Relaxed structures: amorphous Fe60Co28Zr12

A learned potential made each cell by melting and quenching, and DFT then relaxed it at 0 K.

A cell of the glass, with its volume free (28 Co, 60 Fe and 12 Zr atoms), relaxed in r2SCAN:
100
Lattice="10.904 0 0 0 10.904 0 0 0 10.904" pbc="T T T"
Fe 9.421 1.868 0.022
Fe 6.044 5.523 0.041
Fe 5.353 2.982 0.131
Fe 10.756 4.313 0.134
Co 3.146 2.131 0.447
Fe 2.789 10.343 0.412
Zr 8.877 6.049 0.549
Co 0.44 0.201 0.742
Co 10.764 8.279 0.719
Co 4.584 7.183 0.756
Co 4.79 0.634 1.223
Fe 8.549 8.921 1.256
Co 0.894 6.341 1.393
Co 8.933 3.433 1.655
Fe 0.076 2.365 1.905
Fe 6.816 4.179 1.899
Co 1.709 8.976 2.04
Fe 4.697 5.083 2.116
Fe 6.496 10.09 2.093
Fe 8.904 0.52 2.189
Fe 6.834 1.796 2.195
Fe 4.12 9.132 2.241
Zr 2.233 3.956 2.26
Zr 6.544 7.19 2.415
Co 2.993 6.664 2.455
Co 4.671 2.775 2.604
Zr 2.407 0.766 2.774
Fe 10.613 4.866 2.794
Fe 10.392 9.606 2.771
Co 9.339 7.315 2.977
Fe 8.364 5.262 3.343
Co 4.985 0.513 3.511
Fe 0.628 7.462 3.515
Fe 8.123 9.224 3.698
Fe 10.885 0.981 3.775
Co 7.196 0.369 4.194
Fe 2.928 8.373 4.2
Zr 8.903 2.724 4.253
Fe 6.338 4.851 4.341
Fe 4.68 6.81 4.294
Fe 5.616 9.155 4.32
Fe 0.907 3.275 4.362
Fe 3.982 4.508 4.519
Fe 1.771 5.619 4.524
Co 1.04 9.872 4.47
Co 6.119 2.534 4.676
Fe 3.713 2.15 4.861
Fe 7.441 7.209 4.945
Fe 3.267 10.588 5.091
Fe 9.385 10.802 5.156
Zr 9.93 5.88 5.443
Fe 9.844 8.531 5.385
Fe 1.514 1.44 5.63
Co 5.386 0.455 5.875
Fe 1.326 7.783 5.85
Co 3.227 6.476 6.129
Fe 7.302 9.466 6.126
Fe 7.543 1.114 6.458
Fe 2.56 3.698 6.5
Fe 10.878 3.725 6.64
Co 4.971 3.309 6.724
Zr 5.771 6.099 6.738
Zr 4.351 8.867 6.695
Fe 9.95 1.534 6.834
Zr 1.059 10.168 7.097
Zr 7.862 3.812 7.244
Co 1.09 5.801 7.159
Co 8.342 7.353 7.176
Fe 3.558 1.036 7.314
Fe 10.651 7.763 7.701
Fe 9.059 10.031 7.814
Co 1.251 2.103 7.867
Co 3.459 5.26 8.051
Co 5.999 10.758 8.079
Fe 2.274 7.518 8.353
Fe 9.736 5.452 8.542
Fe 6.681 8.601 8.469
Co 6.025 2.169 8.586
Co 8.327 1.393 8.683
Fe 1.199 4.313 8.822
Co 10.04 3.082 8.894
Fe 5.504 4.443 8.892
Fe 3.448 2.894 8.97
Fe 7.349 6.19 9
Fe 3.377 9.535 9.001
Fe 10.618 0.697 9.099
Fe 4.764 7.111 9.246
Fe 2.08 0.597 9.411
Fe 9.089 8.052 9.54
Fe 0.681 9.25 9.645
Fe 4.466 0.758 9.763
Fe 0.478 6.622 9.881
Co 7.746 3.617 10.225
Fe 1.089 2.442 10.447
Co 9.459 10.221 10.468
Zr 7.093 0.279 10.612
Zr 3.066 5.175 10.58
Fe 6.893 7.94 10.73
Fe 4.976 9.354 10.767
Fe 2.508 7.942 10.887

A cell of the glass, with its volume free (28 Co, 60 Fe and 12 Zr atoms), relaxed in r2SCAN:
100
Lattice="10.9141 0 0 0 10.9141 0 0 0 10.9141" pbc="T T T"
Fe 6.239 1.65 0.394
Co 0.701 5.716 0.386
Co 6.255 8.444 0.386
Fe 7.681 10.584 0.376
Fe 5.111 6.31 0.59
Fe 10.688 3.259 0.693
Fe 6.662 4.172 0.655
Co 3.984 8.413 0.815
Co 3.86 1.689 0.931
Fe 9.96 0.916 0.983
Fe 4.306 3.947 1.048
Fe 1.474 1.532 1.115
Fe 1.445 8.299 1.168
Fe 9.835 9.451 1.195
Fe 2.915 10.473 1.182
Fe 7.425 6.403 1.431
Fe 10.043 7.235 1.691
Fe 8.041 2.199 1.79
Co 1.863 3.626 2.073
Zr 2.747 6.086 2.078
Fe 7.72 8.689 2.26
Zr 5.569 10.543 2.314
Fe 10.728 5.073 2.484
Fe 5.601 2.645 2.679
Fe 5.359 7.616 2.681
Fe 8.594 0.064 2.826
Fe 5.655 5.213 2.8
Fe 8.048 4.286 3.002
Co 3.078 8.818 3.011
Zr 0.565 10.3 2.992
Zr 10.578 2.459 3.386
Co 8.565 6.561 3.486
Zr 3.008 1.165 3.567
Fe 3.681 3.928 3.622
Co 7.293 1.72 3.985
Co 9.215 9.032 4.022
Zr 0.414 7.262 4.178
Co 1.476 4.856 4.52
Fe 3.374 6.854 4.476
Co 7.103 10.271 4.602
Co 9.829 4.931 4.662
Fe 4.933 8.812 4.666
Fe 6.141 3.855 4.832
Fe 7.162 7.987 4.947
Co 5.56 6.256 4.997
Fe 9.355 0.708 5.113
Fe 4.961 0.164 5.238
Fe 8.449 3.126 5.447
Fe 2.235 2.87 5.474
Co 0.823 0.89 5.565
Co 4.589 2.383 5.578
Co 7.688 5.417 5.635
Zr 2.437 9.28 5.618
Co 10.752 9.686 5.586
Fe 3.824 4.844 5.922
Co 9.182 7.211 5.936
Fe 10.815 3.17 6.075
Fe 7.077 1.055 6.313
Co 1.996 6.504 6.334
Fe 2.93 0.873 6.653
Co 10.59 5.528 6.746
Fe 4.378 7.444 6.755
Zr 8.615 9.623 6.978
Fe 0.221 7.887 7.087
Fe 5.915 9.665 7.069
Co 6.455 3.115 7.154
Fe 1.645 4.384 7.271
Co 6.946 7.35 7.28
Fe 5.783 5.354 7.478
Fe 5.023 1.011 7.749
Zr 9.273 1.804 7.756
Co 1.329 2.139 7.813
Fe 3.73 3.156 7.773
Fe 8.481 4.867 7.809
Fe 3.729 9.889 7.985
Zr 0.788 10.4 8.109
Co 3.352 5.737 8.19
Co 2.333 7.938 8.194
Fe 9.094 7.247 8.462
Fe 0.77 6.08 8.8
Fe 7.103 0.665 8.925
Co 10.722 3.886 8.937
Fe 4.82 7.797 9.242
Fe 7.072 9.057 9.16
Co 6.997 3.552 9.317
Fe 2.807 0.919 9.586
Fe 6.926 6.392 9.648
Fe 4.874 2.446 9.697
Fe 4.882 4.89 9.669
Co 9.386 10.427 9.659
Fe 0.212 1.619 9.838
Fe 0.133 8.114 9.994
Fe 2.638 9.252 10.021
Zr 2.21 3.755 10.142
Fe 5.042 10.503 10.16
Fe 8.61 2.215 10.349
Fe 2.766 6.712 10.285
Zr 9.144 5.183 10.642
Fe 8.576 8.053 10.74
Fe 0.763 10.412 10.901

A cell of the glass, with its volume free (28 Co, 60 Fe and 12 Zr atoms), relaxed in r2SCAN:
100
Lattice="10.8856 0 0 0 10.8856 0 0 0 10.8856" pbc="T T T"
Co 0.651 5.22 0.438
Zr 7.279 3.337 0.525
Fe 5.439 5.461 0.466
Fe 4.072 7.741 0.731
Fe 0.747 9.001 0.667
Fe 9.516 10.496 0.68
Fe 5.547 9.815 0.926
Fe 7.278 0.546 1.113
Co 3.098 10.056 1.153
Fe 2.513 1.539 1.259
Fe 8.132 8.562 1.272
Fe 4.916 1.48 1.426
Co 0.56 2.998 1.598
Fe 9.608 4.569 1.742
Co 2.072 6.892 1.676
Co 10.281 7.134 1.651
Fe 0.752 0.234 2.003
Zr 3.058 4.14 2.032
Fe 7.532 6.059 1.996
Fe 9.251 1.798 2.165
Fe 4.749 6.292 2.538
Co 5.772 4.044 2.565
Fe 6.259 8.181 2.748
Fe 10.198 9.452 2.84
Co 0.723 5.25 2.96
Co 1.692 8.882 2.986
Co 6.686 1.843 3.086
Co 3.978 8.672 3.051
Fe 7.954 10.311 3.131
Fe 5.54 10.709 3.249
Fe 3.135 0.303 3.298
Fe 8.018 3.783 3.353
Fe 1.484 1.975 3.601
Fe 8.515 7.86 3.623
Co 4.231 2.396 3.753
Fe 10.401 3.396 3.908
Fe 9.432 5.725 3.871
Fe 2.608 6.32 3.888
Co 10.281 0.708 4.072
Co 0.104 7.587 4.154
Fe 6.882 6.012 4.261
Fe 4.584 4.853 4.441
Fe 2.35 3.866 4.716
Fe 4.699 7.287 4.811
Fe 1.146 10.299 4.803
Co 6.363 3.4 5.006
Zr 8.178 1.329 5.222
Co 9.38 9.468 5.164
Fe 3.917 9.917 5.178
Fe 5.284 1.081 5.425
Fe 2.31 8.111 5.451
Zr 6.708 9.093 5.462
Co 2.737 1.424 5.724
Zr 0.671 5.594 5.837
Fe 0.273 2.243 5.888
Co 8.94 7.059 5.902
Zr 8.779 4.281 6.128
Fe 4.357 3.338 6.223
Fe 3.329 5.779 6.463
Co 0.171 8.431 6.456
Zr 6.089 5.744 6.761
Fe 10.35 10.823 6.822
Fe 4.332 8.318 6.901
Fe 2.161 3.411 7.136
Zr 2.415 10.23 7.499
Fe 5.206 10.728 7.573
Fe 7.719 0.02 7.674
Fe 8.974 8.766 7.69
Fe 9.272 1.977 7.775
Fe 1.947 7.496 7.764
Zr 6.487 2.572 7.855
Fe 3.805 1.799 8.081
Fe 10.842 3.687 8.075
Fe 6.481 8.662 8.055
Fe 0.857 1.391 8.179
Fe 4.172 4.249 8.483
Zr 10.266 6.304 8.488
Fe 1.884 5.307 8.597
Fe 8.42 4.184 8.772
Fe 7.707 6.861 8.775
Co 0.404 8.995 8.847
Zr 4.35 6.891 9.068
Co 9.862 10.698 9.184
Co 6.364 5.019 9.341
Co 4.988 9.445 9.585
Fe 8.389 1.441 9.933
Fe 2.715 9.03 9.904
Fe 5.929 0.942 9.966
Zr 2.02 3.039 9.976
Fe 7.551 9.821 9.96
Co 3.62 0.563 10.07
Fe 1.466 7.088 10.232
Co 1.308 0.022 10.276
Fe 9.574 8.19 10.27
Fe 9.997 3.691 10.399
Co 4.664 3.053 10.53
Co 6.53 7.588 10.718
Co 3.171 5.427 10.772
Fe 8.609 5.877 10.765
Co 10.676 1.553 10.862

A cell of the glass, with its volume free (28 Co, 60 Fe and 12 Zr atoms), relaxed in r2SCAN:
100
Lattice="10.9074 0 0 0 10.9074 0 0 0 10.9074" pbc="T T T"
Co 2.655 3.794 0.074
Zr 8.742 2.672 0.202
Co 0.134 0.884 0.258
Fe 1.96 8.041 0.289
Co 0.33 3.427 0.36
Fe 1.214 5.694 0.68
Fe 7.931 5.934 0.987
Co 4.655 0.176 1.061
Fe 6.437 4.07 1.096
Fe 10.503 7.491 1.184
Fe 2.075 1.673 1.275
Fe 4.409 2.504 1.445
Fe 3.955 7.065 1.362
Zr 6.31 8.771 1.543
Co 4.112 4.827 1.576
Co 1.171 9.701 1.73
Zr 9.324 10.371 1.704
Fe 10.007 4.929 1.857
Co 3.459 9.288 1.902
Fe 10.46 2.274 2.349
Zr 6.731 1.334 2.482
Fe 6.037 6.203 2.527
Co 8.263 3.462 2.568
Co 8.59 7.626 2.614
Fe 1.787 7.29 2.661
Zr 1.583 4.189 2.978
Co 0.495 0.344 3.274
Co 5.85 3.92 3.343
Co 10.574 8.614 3.411
Zr 3.071 0.475 3.504
Co 8.08 5.552 3.624
Fe 5.507 10.31 3.608
Fe 3.826 2.97 3.78
Co 3.965 5.383 3.872
Fe 10.636 6.249 3.981
Fe 7.9 10.069 4.01
Co 9.155 1.419 4.145
Zr 4.351 8.001 4.073
Co 9.968 3.838 4.163
Co 1.807 9.178 4.231
Fe 7.003 7.906 4.43
Fe 7.513 3.238 4.789
Co 5.473 1.526 4.872
Fe 0.673 2.044 4.906
Fe 1.986 6.39 4.941
Fe 10.153 10.234 5.059
Fe 6.307 5.709 5.244
Fe 9.217 7.646 5.274
Co 2.591 4.051 5.56
Fe 5.055 3.702 5.807
Fe 8.922 5.176 5.797
Co 3.794 10.43 5.817
Fe 6.117 10.068 5.914
Fe 7.692 0.987 5.993
Fe 3.163 1.822 5.991
Fe 0.597 8.149 5.966
Fe 0.42 4.523 6.069
Co 4.072 5.949 6.198
Fe 1.405 10.726 6.218
Fe 9.487 2.739 6.346
Fe 3.057 8.229 6.292
Co 8.275 9.404 6.381
Fe 5.652 7.845 6.559
Fe 7.27 3.796 7.092
Fe 9.826 0.51 7.173
Fe 1.055 2.243 7.281
Fe 1.954 6.151 7.429
Fe 10.473 6.481 7.351
Zr 5.496 1.585 7.66
Zr 7.804 6.696 7.713
Fe 5.584 5.23 7.94
Fe 10.089 9.07 7.877
Fe 4.546 9.663 7.875
Co 2.933 0.657 8.142
Zr 3.244 3.834 8.082
Fe 9.414 4.331 8.153
Fe 4.205 7.142 8.349
Fe 7.308 10.261 8.261
Fe 8.028 1.888 8.5
Zr 1.965 8.794 8.505
Co 0.671 0.18 8.757
Fe 10.326 2.308 9.019
Fe 0.828 4.614 9.17
Co 6.169 8.337 9.159
Co 7.178 4.28 9.516
Fe 0.281 7.044 9.629
Fe 9.276 0.055 9.661
Co 1.611 2.138 9.685
Co 5.154 10.735 9.753
Fe 2.969 6.1 10.008
Fe 3.847 1.806 10.071
Fe 4.874 4.101 10.163
Fe 9.647 5.38 10.33
Zr 8.54 8.253 10.325
Fe 4.21 8.639 10.408
Fe 0.098 9.436 10.441
Fe 6.205 2.044 10.487
Fe 5.813 6.391 10.564
Fe 2.487 10.633 10.669
Fe 7.216 10.83 10.814
